Relaxed point defects in Hg2CdZnTe4 (R3m)

Each is one defect in a periodic cell, named by the atoms that it adds and removes. Nearby atoms may have rearranged, and its site needn't be the most stable one. Unless it was free, the lattice is the bulk crystal's, which may come from another functional.

Zn in place of one Te atom (Cd7Hg14Te27Zn8, charge -1, atomic moments summing to 0.6 μB), relaxed in r2SCAN+rVV10:
56
Lattice="-11.3279 3.9241 0 -2.2656 11.7723 0 -2.2656 -1.308 -14.8494" pbc="T T T"
Hg -9.002 2.577 -14.797
Hg -11.32 6.57 -14.833
Hg -6.777 6.578 -14.81
Hg -9 10.443 -14.783
Hg -4.463 2.585 -14.69
Hg -13.415 2.685 -14.749
Hg -13.634 10.534 -14.747
Zn -4.272 10.421 -12.272
Te -9.103 2.747 -12.006
Te -6.804 6.331 -12
Te -11.475 6.778 -12.035
Te -9.043 10.562 -11.975
Te -4.351 2.112 -11.937
Te -13.906 10.772 -11.948
Hg -11.593 4.056 -11.212
Hg -9.037 7.848 -11.154
Hg -6.561 3.578 -11.1
Hg -13.885 8.048 -11.147
Hg -11.419 11.852 -11.119
Hg -4.995 8.221 -10.921
Hg -6.402 10.736 -10.763
Te -11.323 3.944 -8.3
Te -6.791 3.935 -8.264
Te -2.278 3.936 -8.273
Te -9.05 7.886 -8.264
Te -11.372 11.796 -8.257
Te -4.561 7.843 -8.118
Te -6.814 11.778 -8.146
Cd -9.066 5.265 -7.265
Cd -11.334 9.174 -7.256
Cd -2.229 1.309 -7.228
Cd -4.521 5.192 -7.177
Cd -13.609 13.135 -7.201
Cd -9.112 13.102 -7.24
Cd -6.817 9.17 -7.097
Te -2.257 1.316 -4.392
Te -9.052 5.244 -4.429
Te -4.53 5.239 -4.353
Te -11.32 9.195 -4.415
Te -13.596 13.085 -4.366
Te -9.037 13.079 -4.419
Te -6.811 9.16 -4.288
Zn -9.028 2.619 -3.695
Zn -11.311 6.575 -3.68
Zn -4.512 2.621 -3.619
Zn -6.799 6.532 -3.588
Zn -2.247 6.54 -3.583
Zn -9.069 10.498 -3.562
Zn -4.522 10.478 -3.575
Te -11.302 6.572 -1.068
Te -11.253 14.39 -1.088
Te -4.469 2.611 -0.985
Te -6.789 6.538 -0.962
Te -2.251 6.499 -0.942
Te -9.083 10.535 -0.932
Te -4.441 10.504 -0.946

Zn in place of one Te atom (Cd7Hg14Te27Zn8, charge -3, atomic moments summing to 0.6 μB), relaxed in r2SCAN+rVV10:
56
Lattice="-11.3279 3.9241 0 -2.2656 11.7723 0 -2.2656 -1.308 -14.8494" pbc="T T T"
Hg -4.446 2.615 -14.772
Hg -11.377 6.484 -14.796
Hg -6.8 6.588 -14.753
Hg -9.082 2.562 -14.711
Hg -13.54 10.492 -14.741
Hg -9.033 10.451 -14.717
Hg -15.797 14.254 -14.683
Zn -4.211 10.367 -12.285
Te -4.378 2.254 -12
Te -6.945 6.333 -11.981
Te -11.322 6.598 -12
Te -13.88 10.65 -11.976
Te -9.263 2.753 -11.939
Te -8.858 10.732 -11.947
Hg -11.379 11.765 -11.36
Hg -6.677 3.565 -11.257
Hg -13.657 7.973 -11.291
Hg -9.092 8.063 -11.229
Hg -5.079 8.303 -11.108
Hg -11.882 3.95 -10.832
Hg -6.017 11.228 -10.684
Te -11.37 11.809 -8.36
Te -6.767 3.947 -8.319
Te -2.252 3.933 -8.316
Te -9.06 7.913 -8.292
Te -4.538 7.812 -8.208
Te -11.268 3.991 -8.022
Te -6.827 11.806 -7.991
Cd -11.339 9.219 -7.28
Cd -9.164 13.135 -7.254
Cd -4.496 5.198 -7.207
Cd -8.948 5.327 -7.219
Cd -6.773 9.123 -7.17
Cd -13.61 13.071 -7.222
Cd -2.249 1.377 -7.143
Te -9.033 5.243 -4.385
Te -4.53 5.218 -4.363
Te -6.836 9.121 -4.354
Te -11.339 9.2 -4.43
Te -13.603 13.068 -4.381
Te -9.032 13.07 -4.429
Te -2.261 1.329 -4.323
Zn -11.288 14.366 -3.696
Zn -4.528 2.617 -3.561
Zn -6.788 6.523 -3.554
Zn -2.265 6.542 -3.57
Zn -11.298 6.598 -3.63
Zn -4.56 10.44 -3.632
Zn -9.072 10.483 -3.6
Te -11.265 14.346 -1.116
Te -11.32 6.466 -1.045
Te -9.045 10.451 -0.965
Te -4.54 10.465 -1.035
Te -4.52 2.625 -0.942
Te -6.79 6.512 -0.949
Te -2.254 6.549 -0.949
